Relaxed point defects in GeSnO4 (P2/c)

Each is one defect in a periodic cell, named by the atoms that it adds and removes. Nearby atoms may have rearranged, and its site needn't be the most stable one. Unless it was free, the lattice is the bulk crystal's, which may come from another functional.

O in place of one Sn atom (Ge16O65Sn15, charge +1, atomic moments summing to 0.8 μB), loosely relaxed in r2SCAN:
96
Lattice="9.1061 -5.5155 -0.1601 -9.1061 -5.5155 0.1601 0.2648 -5.5155 -9.9782" pbc="T T T"
O -0.796 -6.089 -9.676
O -0.688 -11.576 -9.631
O -0.98 -14.498 -9.492
O -5.268 -11.627 -9.54
O 3.459 -11.558 -9.502
O -0.935 -8.906 -9.497
O 3.626 -8.937 -9.546
O -5.467 -8.992 -9.279
Ge 0.195 -15.756 -8.77
O 2.521 -12.305 -8.787
Ge 0.258 -10.117 -8.848
Sn 2.508 -7.312 -8.772
Sn -2.005 -12.829 -8.71
Ge 4.749 -10.124 -8.702
Sn -2.088 -7.307 -8.672
Ge -4.282 -10.245 -8.618
O 1.388 -14.509 -8.113
O 1.623 -11.572 -8.091
O 1.389 -8.946 -7.995
O 5.946 -8.911 -8.044
O 5.711 -11.571 -7.902
O -3.111 -8.983 -7.892
O 1.178 -6.112 -7.842
O -3.292 -11.605 -7.707
O -0.633 -10.562 -7.205
O -0.837 -4.994 -7.177
O -5.348 -10.519 -7.069
O 3.77 -10.429 -7.134
O 3.569 -7.629 -7.058
O -0.914 -13.169 -7.007
O -0.971 -7.639 -6.996
O -5.423 -7.643 -6.853
Sn 7.001 -9.273 -6.346
Sn -6.644 -9.177 -6.251
Sn 2.419 -9.219 -6.25
Ge 4.725 -6.383 -6.306
Sn -2.052 -9.262 -6.196
Ge 0.18 -6.356 -6.249
Ge 0.09 -11.915 -6.114
Ge -4.379 -6.361 -6.112
O 5.893 -7.632 -5.579
O 1.33 -13.107 -5.55
O 1.313 -7.617 -5.481
O 5.705 -10.491 -5.356
O -3.202 -7.621 -5.407
O 1.153 -4.927 -5.389
O -3.399 -10.484 -5.257
O 1.139 -10.503 -5.307
O -0.865 -6.054 -4.683
O 3.706 -6.091 -4.717
O -0.925 -11.56 -4.635
O -5.628 -8.933 -4.46
O -1.028 -8.931 -4.481
O 3.495 -8.917 -4.544
O -5.433 -6.057 -4.538
O -1.029 -3.398 -4.502
Sn 6.923 -7.341 -3.861
Ge 4.616 -10.182 -3.778
Sn 2.373 -7.314 -3.767
Ge 0.129 -4.669 -3.783
Ge -4.472 -10.164 -3.708
Ge 0.116 -10.16 -3.694
Sn -2.182 -7.28 -3.702
Sn -6.728 -7.318 -3.641
O 5.78 -8.915 -3.063
O 1.271 -8.93 -2.954
O 1.255 -3.404 -3.023
O 1.044 -11.608 -2.852
O -3.332 -8.932 -2.926
O 1.075 -6.056 -2.868
O 5.667 -6.046 -2.922
O -3.497 -6.054 -2.723
O 3.607 -4.987 -2.259
O -0.958 -4.981 -2.205
O -0.957 -10.483 -2.149
O -1.158 -7.621 -1.999
O 3.424 -7.595 -2.025
O -5.514 -4.923 -2.014
O -1.143 -2.115 -1.988
O -5.672 -7.618 -1.924
Ge 4.646 -6.397 -1.434
Ge 0.029 -6.37 -1.29
Sn 2.33 -3.706 -1.311
Ge 0.028 -0.867 -1.259
Sn -2.306 -9.261 -1.213
Sn 2.277 -9.163 -1.158
Ge -4.54 -6.354 -1.157
Sn -2.25 -3.753 -1.219
O 5.664 -7.653 -0.555
O 1.081 -7.634 -0.551
O 1.178 -2.116 -0.506
O -3.386 -7.637 -0.411
O 5.394 -5.038 -0.363
O 0.973 -4.908 -0.433
O 0.994 -10.52 -0.34
O -3.518 -4.994 -0.23

O in place of one Sn atom (Ge16O65Sn15, charge -1, atomic moments summing to 0.9 μB), loosely relaxed in r2SCAN:
96
Lattice="9.1061 -5.5155 -0.1601 -9.1061 -5.5155 0.1601 0.2648 -5.5155 -9.9782" pbc="T T T"
O 3.802 -11.44 -9.851
O -0.746 -6.103 -9.656
O -5.266 -11.62 -9.559
O -0.697 -11.603 -9.608
O 3.653 -8.879 -9.572
O -0.954 -14.469 -9.506
O -0.927 -8.926 -9.486
O -5.362 -8.943 -9.337
Ge 4.764 -10.191 -8.856
Ge 0.197 -15.732 -8.757
Ge 0.244 -10.162 -8.813
Sn 2.508 -7.299 -8.787
Sn -2.042 -12.846 -8.717
Ge -4.306 -10.192 -8.67
Sn -2.065 -7.318 -8.693
O 2.508 -12.497 -8.155
O 5.936 -8.941 -8.079
O 1.249 -14.528 -7.973
O 1.401 -8.97 -8.01
O 5.717 -11.605 -7.923
O -3.127 -8.958 -7.886
O 1.184 -6.121 -7.808
O -3.316 -11.588 -7.733
O 1.431 -11.61 -7.671
O -0.678 -10.529 -7.184
O 3.801 -10.396 -7.205
O -0.877 -5.034 -7.162
O 3.353 -12.969 -7.101
O -5.343 -10.481 -7.068
O 3.553 -7.612 -7.068
O -0.984 -13.135 -6.985
O -0.981 -7.659 -6.99
Sn 6.999 -9.24 -6.369
Sn 2.43 -9.237 -6.277
Ge 4.717 -6.369 -6.331
Ge 0.158 -11.927 -6.17
Sn -6.751 -9.292 -6.221
Sn -2.065 -9.287 -6.21
Ge 0.147 -6.385 -6.236
Ge -4.357 -6.252 -6.152
O 5.871 -7.626 -5.579
O 1.285 -13.186 -5.473
O -3.286 -7.613 -5.468
O 1.301 -7.644 -5.481
O 5.715 -10.464 -5.364
O -3.396 -10.495 -5.26
O 1.152 -10.495 -5.298
O 1.114 -4.997 -5.326
O 3.675 -6.087 -4.753
O -0.894 -11.57 -4.66
O -0.897 -6.084 -4.664
O 3.506 -8.924 -4.579
O -5.442 -6.058 -4.589
O -5.615 -8.929 -4.529
O -1.047 -8.934 -4.496
O -1.05 -3.418 -4.492
Sn 6.92 -7.306 -3.859
Ge 4.61 -10.172 -3.776
Sn 2.373 -7.332 -3.767
Ge -4.473 -10.187 -3.713
Ge 0.14 -10.172 -3.712
Sn -2.221 -7.3 -3.736
Ge 0.092 -4.687 -3.735
Sn -6.723 -7.347 -3.64
O 5.798 -8.924 -3.08
O -3.325 -8.923 -2.97
O 1.284 -8.944 -2.952
O 1.265 -3.441 -3.003
O 1.066 -11.625 -2.857
O 5.632 -6.055 -2.927
O -3.508 -6.063 -2.763
O 1.072 -6.075 -2.849
O 3.62 -4.936 -2.309
O -0.934 -10.488 -2.177
O -0.954 -4.989 -2.17
O 3.457 -7.601 -2.085
O -1.154 -7.613 -2.036
O -5.512 -4.922 -2.036
O -1.105 -2.114 -2.008
O -5.664 -7.623 -1.937
Sn -2.243 -9.23 -1.257
Ge 4.587 -6.348 -1.332
Sn 2.337 -3.753 -1.287
Ge 0.056 -0.853 -1.261
Ge 0.061 -6.409 -1.248
Ge -4.537 -6.344 -1.173
Sn -2.244 -3.729 -1.222
Sn 2.311 -9.089 -1.093
O 5.755 -7.615 -0.6
O -3.371 -7.619 -0.452
O 1.119 -7.603 -0.478
O 1.187 -2.121 -0.512
O 5.61 -4.956 -0.442
O 0.975 -4.929 -0.373
O 1.011 -10.509 -0.331
O -3.484 -5.01 -0.255

O in place of one Sn atom (Ge16O65Sn15, charge -3, atomic moments summing to 0.9 μB), loosely relaxed in r2SCAN:
96
Lattice="9.1061 -5.5155 -0.1601 -9.1061 -5.5155 0.1601 0.2648 -5.5155 -9.9782" pbc="T T T"
O 3.754 -11.333 -9.981
O -5.282 -11.623 -9.564
O -0.763 -11.597 -9.638
O -0.731 -6.112 -9.645
O -0.962 -14.477 -9.503
O -0.928 -8.956 -9.459
O 3.653 -8.851 -9.543
O -5.314 -8.971 -9.404
Ge 4.741 -10.226 -8.877
Sn 2.489 -7.291 -8.78
Ge 0.203 -15.717 -8.744
Sn -2.05 -12.853 -8.721
Ge -4.307 -10.207 -8.665
Ge 0.254 -10.247 -8.705
Sn -2.058 -7.339 -8.702
O 3.11 -12.712 -8.181
O 5.922 -8.958 -8.088
O 1.234 -14.502 -7.992
O 1.358 -8.889 -8.004
O 5.717 -11.616 -7.944
O -3.167 -8.941 -7.881
O 1.18 -6.103 -7.8
O -3.36 -11.618 -7.745
O 1.203 -11.462 -7.703
O 3.811 -10.418 -7.197
O -0.885 -5.022 -7.15
O -5.374 -10.491 -7.08
O -0.885 -10.469 -7.13
O 3.539 -7.624 -7.061
O -1.024 -13.128 -6.981
O -1.002 -7.625 -6.976
O -5.48 -7.624 -6.809
Sn 6.99 -9.225 -6.374
Ge 0.166 -11.858 -6.27
Sn 2.399 -9.279 -6.314
Sn -6.769 -9.236 -6.251
Ge 4.69 -6.375 -6.335
Sn -2.116 -9.228 -6.177
Ge 0.149 -6.368 -6.236
Ge -4.337 -6.269 -6.135
O 5.854 -7.623 -5.57
O 1.3 -13.133 -5.502
O 1.292 -7.637 -5.488
O 5.722 -10.462 -5.359
O -3.236 -7.588 -5.408
O -3.426 -10.485 -5.267
O 1.128 -10.461 -5.28
O 1.121 -4.975 -5.329
O 3.669 -6.099 -4.758
O -0.881 -11.581 -4.659
O -0.882 -6.076 -4.656
O 3.494 -8.937 -4.602
O -5.437 -6.062 -4.568
O -5.634 -8.938 -4.519
O -1.055 -8.927 -4.466
O -1.046 -3.42 -4.494
Sn 6.938 -7.311 -3.864
Ge 4.598 -10.168 -3.773
Sn 2.366 -7.348 -3.782
Ge -4.478 -10.176 -3.732
Ge 0.126 -10.183 -3.719
Sn -2.191 -7.281 -3.697
Ge 0.105 -4.686 -3.732
Sn -6.735 -7.362 -3.638
O 5.807 -8.932 -3.075
O 1.279 -8.952 -2.957
O -3.318 -8.922 -2.97
O 1.265 -3.448 -2.977
O 5.643 -6.055 -2.946
O 1.068 -11.628 -2.85
O -3.514 -6.063 -2.754
O 1.078 -6.076 -2.849
O 3.63 -4.925 -2.359
O -0.93 -10.496 -2.168
O -0.97 -5.005 -2.192
O 3.472 -7.602 -2.114
O -1.149 -7.616 -2.015
O -5.521 -4.922 -2.039
O -1.1 -2.12 -2
O -5.669 -7.635 -1.931
Ge 4.591 -6.328 -1.353
Sn -2.24 -9.231 -1.257
Ge 0.067 -0.86 -1.251
Ge 0.068 -6.401 -1.214
Ge -4.553 -6.349 -1.172
Sn 2.359 -3.816 -1.246
Sn -2.226 -3.748 -1.204
Sn 2.294 -9.066 -1.097
O 5.76 -7.609 -0.613
O -3.386 -7.629 -0.456
O 1.11 -7.606 -0.5
O 5.647 -4.962 -0.455
O 1.2 -2.121 -0.521
O 0.914 -4.899 -0.372
O 1.014 -10.508 -0.329
O -3.489 -5.023 -0.257

Ge in place of one O atom (Ge17O63Sn16, charge +2), loosely relaxed in r2SCAN:
96
Lattice="9.1061 -5.5155 -0.1601 -9.1061 -5.5155 0.1601 0.2648 -5.5155 -9.9782" pbc="T T T"
O 3.872 -11.496 -9.787
O -0.778 -6.176 -9.697
O -0.747 -11.561 -9.609
O 3.674 -8.935 -9.588
O -1.048 -14.193 -9.491
O -5.299 -11.575 -9.543
O -0.939 -8.931 -9.47
O -5.571 -8.918 -9.295
Sn -2.237 -12.684 -8.76
Ge 4.852 -10.145 -8.831
Sn 2.563 -7.379 -8.795
Sn 2.72 -12.594 -8.663
Ge 0.222 -10.145 -8.72
Sn -2.083 -7.361 -8.651
Ge 0.271 -5.1 -8.713
Ge -4.367 -10.156 -8.624
Ge 0.527 -13.915 -8.474
O 5.941 -8.883 -8.057
O 1.4 -8.927 -7.978
O 5.755 -11.575 -7.906
O -3.209 -8.929 -7.864
O 1.223 -11.481 -7.78
O -3.394 -11.519 -7.674
O 1.254 -6.239 -7.73
O 3.729 -10.516 -7.277
O -0.788 -13.199 -7.172
O -5.443 -10.48 -7.07
O -0.845 -10.5 -7.142
O 3.602 -7.645 -7.056
O -0.89 -5.141 -7.099
O -0.973 -7.695 -6.964
O -5.443 -7.618 -6.823
Sn 7.017 -9.277 -6.383
Sn 2.462 -9.234 -6.267
Ge 4.683 -6.372 -6.273
Ge 0.19 -11.787 -6.204
Sn -2.122 -9.255 -6.155
Ge 0.144 -6.439 -6.152
Sn -6.626 -9.198 -6.074
Ge -4.332 -6.321 -6.11
O 5.953 -7.59 -5.641
O 1.326 -13.101 -5.517
O 5.693 -10.442 -5.395
O -3.202 -7.588 -5.39
O 1.321 -7.644 -5.428
O 1.128 -4.942 -5.359
O 1.146 -10.439 -5.288
O -3.456 -10.468 -5.238
O -0.889 -11.564 -4.681
O 3.666 -6.071 -4.711
O 3.518 -8.9 -4.556
O -0.853 -6.073 -4.597
O -5.427 -6.028 -4.57
O -1.055 -8.916 -4.455
O -1.029 -3.404 -4.532
O -5.592 -8.906 -4.383
Sn 6.94 -7.321 -3.889
Ge 4.646 -10.157 -3.806
Ge -4.449 -10.176 -3.653
Ge 0.092 -10.155 -3.711
Sn -2.188 -7.282 -3.674
Sn 2.378 -7.315 -3.731
Ge 0.108 -4.656 -3.739
Sn -6.72 -7.285 -3.627
O 5.793 -8.902 -3.077
O 1.254 -3.405 -3.017
O 1.052 -11.598 -2.88
O -3.309 -8.909 -2.924
O 1.241 -8.915 -2.931
O 5.65 -6.071 -2.925
O 1.094 -6.048 -2.78
O -3.488 -6.026 -2.736
O 3.648 -4.957 -2.243
O -0.942 -4.937 -2.155
O -0.931 -10.477 -2.139
O -5.507 -4.929 -2.063
O -1.114 -7.591 -1.982
O 3.395 -7.596 -1.994
O -1.123 -2.127 -2.023
O -5.707 -7.594 -1.914
Ge 4.642 -6.354 -1.36
Sn 2.312 -3.748 -1.311
Ge 0.06 -0.915 -1.319
Sn -2.243 -9.208 -1.237
Sn 2.294 -9.249 -1.23
Ge -4.571 -6.329 -1.186
Ge 0.007 -6.318 -1.233
Sn -2.265 -3.721 -1.205
O 5.709 -7.637 -0.562
O -3.46 -7.604 -0.483
O 1.169 -2.175 -0.501
O 5.637 -4.956 -0.415
O 1.082 -7.666 -0.324
O 1.03 -4.991 -0.307
O -8.039 -5.124 -0.229
O -3.555 -4.965 -0.209

Ge in place of one O atom (Ge17O63Sn16, charge +4), loosely relaxed in r2SCAN:
96
Lattice="9.1061 -5.5155 -0.1601 -9.1061 -5.5155 0.1601 0.2648 -5.5155 -9.9782" pbc="T T T"
O 3.868 -11.436 -9.856
O -0.791 -6.133 -9.689
O 3.678 -8.888 -9.58
O -0.644 -11.757 -9.48
O -5.27 -11.548 -9.542
O -1.003 -8.91 -9.518
O -0.832 -14.418 -9.399
O -5.508 -8.825 -9.315
Ge 4.833 -10.136 -8.868
Ge 0.18 -9.986 -8.813
Sn 2.552 -7.313 -8.785
Ge 0.432 -13.187 -8.723
Sn -2.362 -12.727 -8.698
Sn -2.113 -7.297 -8.673
Ge 0.209 -4.946 -8.722
Sn 2.849 -12.491 -8.6
Ge -4.369 -10.111 -8.623
O 5.943 -8.911 -8.051
O 1.27 -14.649 -7.982
O 1.445 -9.015 -8.004
O 5.697 -11.564 -7.906
O -3.166 -8.92 -7.879
O 1.176 -6.219 -7.789
O -3.355 -11.453 -7.635
O 3.602 -10.609 -7.321
O -0.823 -13.086 -7.186
O -0.625 -10.522 -7.199
O -0.874 -5.073 -7.166
O -5.431 -10.511 -7.085
O 3.603 -7.652 -7.07
O -0.976 -7.685 -7.006
O -5.433 -7.707 -6.796
Sn 7.006 -9.299 -6.355
Sn 2.461 -9.229 -6.25
Ge 4.678 -6.351 -6.272
Sn -2.101 -9.243 -6.173
Ge 0.143 -6.428 -6.191
Sn -6.662 -9.277 -6.096
Ge -4.358 -6.369 -6.094
Ge 0.081 -11.837 -6.037
O 5.958 -7.581 -5.661
O 1.323 -13.082 -5.578
O 1.316 -7.645 -5.461
O 5.636 -10.44 -5.434
O -3.194 -7.594 -5.402
O 1.148 -10.479 -5.293
O 1.11 -4.969 -5.347
O -3.444 -10.446 -5.245
O 3.67 -6.054 -4.724
O -0.961 -11.514 -4.624
O 3.514 -8.905 -4.566
O -5.441 -6.043 -4.567
O -0.895 -6.043 -4.64
O -1.03 -8.905 -4.478
O -1.023 -3.364 -4.544
O -5.626 -8.904 -4.399
Sn 6.891 -7.312 -3.874
Ge 4.62 -10.172 -3.812
Sn 2.389 -7.31 -3.762
Ge 0.101 -4.637 -3.768
Ge -4.452 -10.137 -3.665
Ge 0.112 -10.117 -3.68
Sn -2.196 -7.284 -3.687
Sn -6.731 -7.295 -3.628
O 5.772 -8.902 -3.119
O 1.237 -3.39 -3.009
O 1.051 -11.585 -2.859
O -3.301 -8.894 -2.919
O 1.263 -8.9 -2.939
O 5.644 -6.034 -2.933
O 1.097 -6.024 -2.84
O -3.486 -6.018 -2.741
O 3.641 -4.927 -2.256
O -0.949 -4.934 -2.151
O -0.921 -10.463 -2.135
O -1.132 -7.584 -1.977
O 3.397 -7.577 -2.026
O -5.494 -4.909 -2.041
O -1.139 -2.111 -2.023
O -5.694 -7.578 -1.909
Ge 0.049 -6.321 -1.357
Ge 4.632 -6.337 -1.397
Sn -2.32 -3.698 -1.254
Sn 2.324 -3.712 -1.308
Ge 0.041 -0.891 -1.289
Sn -2.219 -9.218 -1.234
Sn 2.306 -9.217 -1.212
Ge -4.554 -6.319 -1.19
O 5.696 -7.614 -0.582
O -3.401 -7.626 -0.474
O 1.06 -7.642 -0.461
O 1.161 -2.15 -0.481
O 5.655 -4.938 -0.41
O 1.013 -10.55 -0.315
O 0.975 -4.985 -0.294
O -3.5 -4.996 -0.196

Ge in place of one O atom (Ge17O63Sn16, charge +6), loosely relaxed in r2SCAN:
96
Lattice="9.1061 -5.5155 -0.1601 -9.1061 -5.5155 0.1601 0.2648 -5.5155 -9.9782" pbc="T T T"
O 3.765 -11.367 -9.905
O -0.764 -6.168 -9.69
O 3.664 -8.877 -9.589
O -0.645 -11.829 -9.466
O -5.172 -11.655 -9.524
O -5.401 -9.079 -9.479
O -1.046 -8.91 -9.503
O -0.853 -14.554 -9.443
Sn 3.247 -12.874 -8.874
Ge 0.249 -13.316 -8.794
Ge 4.771 -10.12 -8.842
Ge 0.196 -9.888 -8.774
Sn 2.562 -7.313 -8.772
Sn -2.452 -12.725 -8.731
Sn -2.106 -7.284 -8.68
Ge 0.229 -4.988 -8.726
Ge -4.276 -10.238 -8.615
O 5.959 -8.931 -8.06
O 1.354 -14.52 -8.026
O 5.587 -11.639 -7.97
O 1.454 -8.945 -7.961
O -3.216 -8.904 -7.887
O 1.229 -6.158 -7.753
O -3.286 -11.45 -7.567
O 3.626 -10.54 -7.291
O -0.797 -13.074 -7.228
O -0.599 -10.507 -7.21
O -0.853 -5.052 -7.174
O -5.414 -10.494 -7.095
O 3.619 -7.634 -7.057
O -0.978 -7.665 -7.012
O -5.577 -7.637 -6.833
Sn 7.008 -9.286 -6.346
Sn -2.135 -9.208 -6.173
Sn 2.481 -9.205 -6.209
Ge 0.143 -6.42 -6.166
Ge 4.669 -6.347 -6.238
Sn -6.676 -9.289 -6.077
Ge -4.4 -6.323 -6.1
Ge 0.076 -11.81 -6.021
O 5.96 -7.575 -5.656
O 1.302 -13.063 -5.586
O 5.644 -10.429 -5.441
O -3.229 -7.563 -5.419
O 1.318 -7.623 -5.434
O 1.139 -10.452 -5.272
O 1.099 -4.955 -5.329
O -3.451 -10.434 -5.24
O 3.654 -6.025 -4.71
O -0.973 -11.499 -4.62
O -5.457 -6.018 -4.577
O -0.893 -6.027 -4.628
O -1.045 -8.886 -4.485
O 3.5 -8.885 -4.511
O -1.025 -3.343 -4.547
O -5.623 -8.866 -4.426
Sn 6.884 -7.309 -3.871
Ge 4.639 -10.166 -3.827
Ge 0.085 -4.609 -3.754
Ge -4.462 -10.104 -3.679
Ge 0.088 -10.107 -3.687
Sn -2.177 -7.278 -3.686
Sn 2.378 -7.271 -3.732
Sn -6.743 -7.278 -3.64
O 5.754 -8.886 -3.107
O 1.225 -3.366 -3.008
O -3.298 -8.874 -2.935
O 1.202 -8.851 -2.915
O 5.643 -6.012 -2.939
O 1.07 -11.549 -2.84
O -3.465 -6.024 -2.756
O 1.095 -5.99 -2.778
O 3.632 -4.91 -2.277
O -0.979 -4.905 -2.151
O -0.916 -10.473 -2.133
O -5.453 -4.952 -2.058
O 3.345 -7.573 -1.967
O -1.164 -2.111 -2.013
O -5.699 -7.59 -1.93
O -1.077 -7.588 -1.928
Ge 4.63 -6.298 -1.419
Sn -2.248 -9.265 -1.267
Sn 2.294 -9.335 -1.325
Ge 0.006 -6.24 -1.321
Sn 2.314 -3.703 -1.314
Ge 0.037 -0.917 -1.3
Ge -4.527 -6.375 -1.228
Sn -2.352 -3.69 -1.248
O 5.631 -7.613 -0.555
O -3.394 -7.69 -0.51
O 1.159 -2.147 -0.468
O 5.625 -4.958 -0.395
O 1.035 -10.561 -0.304
O 0.922 -4.94 -0.257
O -3.421 -5.091 -0.184
O 1.227 -7.532 -0.146

Ge in place of one O atom (Ge17O63Sn16, charge +3, atomic moments summing to 0.8 μB), loosely relaxed in r2SCAN:
96
Lattice="9.1061 -5.5155 -0.1601 -9.1061 -5.5155 0.1601 0.2648 -5.5155 -9.9782" pbc="T T T"
O 3.855 -11.432 -9.854
O -0.778 -6.154 -9.682
O -0.742 -11.656 -9.58
O 3.666 -8.908 -9.579
O -1.021 -14.318 -9.465
O -5.299 -11.572 -9.543
O -0.954 -8.955 -9.479
O -5.518 -8.919 -9.307
Sn -2.298 -12.731 -8.763
Ge 4.843 -10.133 -8.847
Sn 2.535 -7.355 -8.78
Sn 2.946 -12.623 -8.666
Ge 0.202 -10.161 -8.746
Sn -2.078 -7.357 -8.664
Ge 0.205 -4.981 -8.721
Ge -4.339 -10.18 -8.618
Ge 0.485 -13.648 -8.504
O 1.413 -9.011 -7.979
O 5.925 -8.896 -8.043
O 1.165 -11.813 -7.89
O 5.726 -11.589 -7.927
O -3.183 -8.941 -7.866
O 1.234 -6.152 -7.757
O -3.373 -11.525 -7.659
O 3.684 -10.568 -7.301
O -0.851 -13.176 -7.166
O -5.422 -10.497 -7.077
O -0.775 -10.509 -7.145
O 3.592 -7.646 -7.061
O -0.864 -5.067 -7.129
O -0.963 -7.667 -6.982
O -5.406 -7.658 -6.781
Sn 7.006 -9.264 -6.359
Sn 2.479 -9.236 -6.256
Ge 4.682 -6.368 -6.266
Ge 0.171 -11.81 -6.154
Sn -2.1 -9.246 -6.156
Ge 0.155 -6.422 -6.166
Sn -6.647 -9.232 -6.085
Ge -4.321 -6.327 -6.09
O 5.947 -7.586 -5.631
O 1.302 -13.119 -5.507
O 5.676 -10.431 -5.406
O -3.176 -7.58 -5.391
O 1.326 -7.642 -5.45
O 1.168 -10.467 -5.299
O 1.125 -4.962 -5.334
O -3.445 -10.461 -5.245
O -0.895 -11.558 -4.661
O 3.667 -6.067 -4.714
O -0.867 -6.057 -4.617
O -5.425 -6.033 -4.563
O -1.03 -8.915 -4.46
O 3.515 -8.902 -4.548
O -1.031 -3.395 -4.522
O -5.61 -8.909 -4.396
Sn 6.934 -7.318 -3.873
Ge 4.639 -10.161 -3.798
Ge -4.455 -10.156 -3.671
Ge 0.108 -10.153 -3.703
Sn -2.174 -7.28 -3.67
Sn 2.377 -7.311 -3.741
Ge 0.101 -4.654 -3.732
Sn -6.723 -7.297 -3.626
O 5.784 -8.898 -3.08
O 1.243 -3.407 -2.998
O 1.068 -11.583 -2.85
O -3.304 -8.899 -2.942
O 1.243 -8.905 -2.921
O 5.653 -6.052 -2.936
O 1.085 -6.057 -2.777
O -3.486 -6.027 -2.736
O 3.649 -4.941 -2.258
O -0.961 -4.953 -2.153
O -0.931 -10.484 -2.144
O -1.097 -7.608 -1.966
O 3.381 -7.582 -1.99
O -5.501 -4.924 -2.048
O -1.128 -2.122 -2.006
O -5.706 -7.595 -1.914
Ge 4.651 -6.339 -1.39
Sn -2.249 -9.222 -1.264
Sn 2.315 -3.737 -1.302
Ge 0.048 -0.9 -1.297
Sn 2.303 -9.241 -1.229
Ge -4.572 -6.336 -1.189
Ge 0.008 -6.315 -1.244
Sn -2.284 -3.719 -1.215
O 5.698 -7.63 -0.564
O -3.452 -7.63 -0.497
O 1.168 -2.143 -0.488
O 5.643 -4.95 -0.418
O 1.015 -10.55 -0.34
O 0.993 -4.982 -0.312
O 1.109 -7.643 -0.226
O -3.536 -4.992 -0.205

Ge in place of one O atom (Ge17O63Sn16, charge +5, atomic moments summing to 0.7 μB), loosely relaxed in r2SCAN:
96
Lattice="9.1061 -5.5155 -0.1601 -9.1061 -5.5155 0.1601 0.2648 -5.5155 -9.9782" pbc="T T T"
O 3.828 -11.421 -9.879
O -0.775 -6.145 -9.689
O 3.672 -8.887 -9.584
O -0.652 -11.787 -9.466
O -5.232 -11.586 -9.535
O -1.016 -8.91 -9.512
O -0.835 -14.466 -9.407
O -5.456 -8.911 -9.389
Ge 4.799 -10.141 -8.852
Ge 0.19 -9.945 -8.791
Sn 2.557 -7.314 -8.779
Ge 0.334 -13.228 -8.73
Sn -2.433 -12.726 -8.709
Sn 2.946 -12.699 -8.746
Sn -2.112 -7.291 -8.678
Ge 0.224 -4.963 -8.726
Ge -4.331 -10.157 -8.619
O 5.94 -8.921 -8.055
O 1.322 -14.588 -8.013
O 1.45 -8.98 -7.985
O 5.665 -11.586 -7.926
O -3.18 -8.911 -7.882
O 1.205 -6.186 -7.772
O -3.332 -11.439 -7.602
O 3.601 -10.596 -7.317
O -0.83 -13.08 -7.195
O -0.613 -10.511 -7.198
O -0.851 -5.052 -7.17
O -5.427 -10.504 -7.089
O 3.612 -7.645 -7.063
O -0.974 -7.672 -7.009
O -5.486 -7.697 -6.819
Sn 7.004 -9.295 -6.357
Ge 4.673 -6.347 -6.254
Sn -2.113 -9.226 -6.174
Sn 2.472 -9.225 -6.239
Ge 0.145 -6.422 -6.181
Sn -6.666 -9.289 -6.079
Ge -4.379 -6.352 -6.107
Ge 0.083 -11.82 -6.027
O 5.96 -7.576 -5.659
O 1.318 -13.072 -5.589
O 1.319 -7.636 -5.451
O 5.634 -10.434 -5.441
O -3.21 -7.58 -5.407
O 1.147 -10.466 -5.279
O 1.104 -4.962 -5.335
O -3.448 -10.436 -5.242
O 3.658 -6.035 -4.719
O -0.964 -11.506 -4.62
O -5.446 -6.035 -4.577
O -0.895 -6.035 -4.635
O -1.035 -8.893 -4.478
O 3.508 -8.897 -4.545
O -1.024 -3.355 -4.547
O -5.62 -8.883 -4.406
Sn 6.889 -7.309 -3.875
Ge 4.632 -10.171 -3.824
Sn 2.386 -7.292 -3.751
Ge 0.093 -4.625 -3.758
Ge -4.453 -10.124 -3.668
Ge 0.101 -10.114 -3.681
Sn -2.185 -7.283 -3.685
Sn -6.737 -7.283 -3.635
O 5.767 -8.897 -3.116
O 1.234 -3.379 -3.01
O -3.297 -8.885 -2.923
O 1.235 -8.877 -2.924
O 5.645 -6.026 -2.937
O 1.061 -11.569 -2.849
O 1.099 -6.01 -2.812
O -3.475 -6.021 -2.747
O 3.639 -4.92 -2.264
O -0.916 -10.464 -2.129
O -5.474 -4.928 -2.055
O -0.957 -4.921 -2.145
O 3.375 -7.576 -2.006
O -1.146 -2.112 -2.023
O -5.697 -7.581 -1.918
O -1.103 -7.588 -1.949
Ge 4.633 -6.325 -1.406
Sn 2.31 -9.276 -1.263
Ge 0.037 -6.287 -1.339
Sn 2.322 -3.712 -1.309
Ge 0.04 -0.904 -1.294
Sn -2.232 -9.243 -1.243
Ge -4.543 -6.34 -1.207
Sn -2.33 -3.695 -1.249
O 5.679 -7.615 -0.58
O -3.4 -7.655 -0.497
O 1.161 -2.152 -0.477
O 5.639 -4.949 -0.402
O 1.026 -10.554 -0.312
O 1.127 -7.603 -0.343
O 0.958 -4.975 -0.268
O -3.469 -5.036 -0.189
